Relaxed structures: Fm-3m YH2(111) on F-43m GaN(110)

5 cells of YH2(111) on 4 of GaN(110), with [1-21] along [1-10]; the film is strained by +0.0% and −2.0% in the plane and +0.4% along its normal. The learned potential PET-MAD placed the film on the substrate, for up to three pairs of terminations. DFT then relaxed up to 6 Å on each side of the interface, with the rest of the substrate held and the rest of the film rigid, and the same atoms of each slab alone.

The interface (48 Ga, 40 H, 48 N and 20 Y atoms), relaxed in r2SCAN+rVV10:
156
Lattice="-6.359 0 0 -3.1795 -8.993 0 0 0 43.2" pbc="T T F"
N -6.356 -5.631 6.755
N -3.177 -5.631 6.755
N -6.356 -1.135 6.755
N -3.177 -1.135 6.755
Ga -7.947 -6.527 6.983
Ga -4.767 -6.527 6.983
Ga -4.767 -2.031 6.983
Ga -1.588 -2.031 6.983
Ga -6.357 -8.978 8.312
Ga -3.178 -8.978 8.312
Ga -6.357 -4.481 8.312
Ga -3.178 -4.481 8.312
N -7.947 -7.877 8.352
N -4.768 -7.877 8.352
N -4.768 -3.381 8.352
N -1.588 -3.381 8.352
N -6.358 -5.611 9.937
N -3.179 -5.611 9.937
N -6.358 -1.115 9.937
N -3.179 -1.115 9.937
Ga -7.948 -6.735 9.964
Ga -4.768 -6.735 9.964
Ga -4.768 -2.239 9.964
Ga -1.589 -2.239 9.964
N -7.949 -7.869 11.53
N -4.769 -7.869 11.53
Ga -6.359 -4.497 11.53
Ga -3.18 -4.497 11.53
N -4.769 -3.372 11.53
N -1.59 -3.372 11.53
Ga -3.179 0 11.53
Ga 0 0 11.53
Ga -7.949 -6.745 13.12
Ga -4.769 -6.745 13.12
N -6.359 -5.621 13.12
N -3.179 -5.621 13.12
Ga -4.769 -2.248 13.12
Ga -1.59 -2.248 13.12
N -6.359 -1.124 13.12
N -3.179 -1.124 13.12
N -7.949 -7.869 14.71
N -4.769 -7.869 14.71
Ga -6.359 -4.497 14.71
Ga -3.18 -4.497 14.71
N -4.769 -3.372 14.71
N -1.59 -3.372 14.71
Ga -3.179 0 14.71
Ga 0 0 14.71
Ga -7.949 -6.745 16.3
Ga -4.769 -6.745 16.3
N -6.359 -5.621 16.3
N -3.179 -5.621 16.3
Ga -4.769 -2.248 16.3
Ga -1.59 -2.248 16.3
N -6.359 -1.124 16.3
N -3.179 -1.124 16.3
N -7.949 -7.869 17.889
N -4.769 -7.869 17.889
Ga -6.359 -4.497 17.889
Ga -3.18 -4.497 17.889
N -4.769 -3.372 17.889
N -1.59 -3.372 17.889
Ga -3.179 0 17.889
Ga 0 0 17.889
Ga -7.946 -6.739 19.465
Ga -4.772 -6.749 19.494
N -6.356 -5.617 19.471
N -3.183 -5.622 19.468
Ga -4.767 -2.24 19.478
Ga -1.594 -2.248 19.483
N -6.362 -1.127 19.47
N -3.178 -1.121 19.472
N -7.949 -7.867 21.035
Ga -3.19 -4.481 21.034
Ga -6.353 0.001 21.042
N -4.765 -7.875 21.099
Ga -6.356 -4.477 21.053
N -4.772 -3.354 21.072
N -1.594 -3.361 21.076
Ga -3.183 0 21.066
Ga -7.937 -6.698 22.599
N -6.343 -5.618 22.602
N -3.201 -5.624 22.61
N -6.349 -1.134 22.646
N -3.185 -1.127 22.64
Ga -4.796 -6.764 22.727
Ga -4.762 -2.269 22.702
Ga -1.585 -2.241 22.703
Ga -3.171 -8.832 24.046
N -7.971 -7.772 24.143
Ga -3.135 -4.391 24.057
Ga -6.365 -4.6 24.265
N -4.742 -3.394 24.329
N -1.537 -3.367 24.26
Ga -3.291 -0.036 24.259
N -4.788 -7.856 24.402
H -2.846 -5.457 25.509
H -6.108 -0.584 25.59
Y -7.878 -7.426 26.385
Y -4.714 -2.128 26.378
Y -4.83 -5.718 26.482
H -2.661 -2.087 26.525
Y -1.546 -3.881 26.569
Y -1.69 -0.249 26.561
H -5.819 -3.891 26.936
H -5.868 -7.466 27.119
H -3.58 -7.483 27.218
H -6.986 -5.689 27.349
H -3.675 -3.966 27.256
H -6.868 -1.985 27.28
H -3.853 -0.314 27.337
H -4.829 -5.677 28.703
H -4.773 -2.128 28.685
H -7.963 -7.477 28.753
H -1.594 -3.824 28.799
H -1.65 -0.261 28.769
Y -3.671 -7.458 29.53
Y -6.952 -5.677 29.589
Y -3.709 -3.89 29.575
Y -6.88 -2.049 29.592
Y -3.781 -0.294 29.578
H -5.824 -7.476 30.262
H -2.661 -5.673 30.308
H -5.823 -3.885 30.27
H -2.639 -2.069 30.27
H -5.845 -0.257 30.297
H -3.711 -7.466 31.779
H -6.891 -5.667 31.779
H -3.711 -3.869 31.779
H -6.891 -2.07 31.779
H -3.711 -0.271 31.779
Y -5.819 -7.467 32.536
Y -2.639 -5.669 32.536
Y -5.819 -3.87 32.536
Y -2.639 -2.071 32.536
Y -5.819 -0.273 32.536
H -7.924 -7.465 33.321
H -4.745 -5.666 33.321
H -1.565 -3.867 33.321
H -4.745 -2.069 33.321
H -1.565 -0.27 33.321
H -5.813 -7.463 34.821
H -2.633 -5.665 34.821
H -5.813 -3.866 34.821
H -2.633 -2.068 34.821
H -5.813 -0.269 34.821
Y -7.915 -7.465 35.514
Y -4.736 -5.666 35.514
Y -1.556 -3.868 35.514
Y -4.736 -2.069 35.514
Y -1.556 -0.27 35.514
H -3.662 -7.459 36.458
H -6.842 -5.66 36.458
H -3.662 -3.861 36.458
H -6.842 -2.063 36.458
H -3.662 -0.264 36.458

The strained slab of Fm-3m YH2(111) alone (40 H and 20 Y atoms), relaxed in r2SCAN+rVV10:
60
Lattice="-6.359 0 0 -3.1795 -8.993 0 0 0 24" pbc="T T F"
H -5.876 -7.435 6.62
H -2.697 -5.637 6.62
H -5.876 -3.838 6.62
H -2.697 -2.039 6.62
H -5.876 -0.241 6.62
Y -7.987 -7.435 7.579
Y -4.808 -5.636 7.579
Y -1.628 -3.838 7.579
Y -4.808 -2.039 7.579
Y -1.628 -0.24 7.579
H -3.732 -7.434 8.218
H -6.911 -5.636 8.218
H -3.732 -3.837 8.218
H -6.911 -2.039 8.218
H -3.732 -0.24 8.218
H -7.973 -7.435 9.738
H -4.793 -5.636 9.738
H -1.614 -3.838 9.738
H -4.793 -2.039 9.738
H -1.614 -0.24 9.738
Y -3.718 -7.434 10.496
Y -6.898 -5.636 10.496
Y -3.718 -3.837 10.496
Y -6.898 -2.039 10.496
Y -3.718 -0.24 10.496
H -5.823 -7.435 11.274
H -2.643 -5.636 11.274
H -5.823 -3.837 11.274
H -2.643 -2.039 11.274
H -5.823 -0.24 11.274
H -3.716 -7.433 12.738
H -6.896 -5.634 12.738
H -3.716 -3.836 12.738
H -6.896 -2.037 12.738
H -3.716 -0.238 12.738
Y -5.824 -7.434 13.494
Y -2.644 -5.636 13.494
Y -5.824 -3.837 13.494
Y -2.644 -2.039 13.494
Y -5.824 -0.24 13.494
H -7.929 -7.432 14.279
H -4.75 -5.633 14.279
H -1.57 -3.834 14.279
H -4.75 -2.036 14.279
H -1.57 -0.237 14.279
H -5.818 -7.431 15.779
H -2.639 -5.632 15.779
H -5.818 -3.833 15.779
H -2.639 -2.035 15.779
H -5.818 -0.236 15.779
Y -7.92 -7.432 16.472
Y -4.741 -5.633 16.472
Y -1.561 -3.835 16.472
Y -4.741 -2.036 16.472
Y -1.561 -0.237 16.472
H -3.667 -7.426 17.416
H -6.847 -5.627 17.416
H -3.667 -3.829 17.416
H -6.847 -2.03 17.416
H -3.667 -0.231 17.416
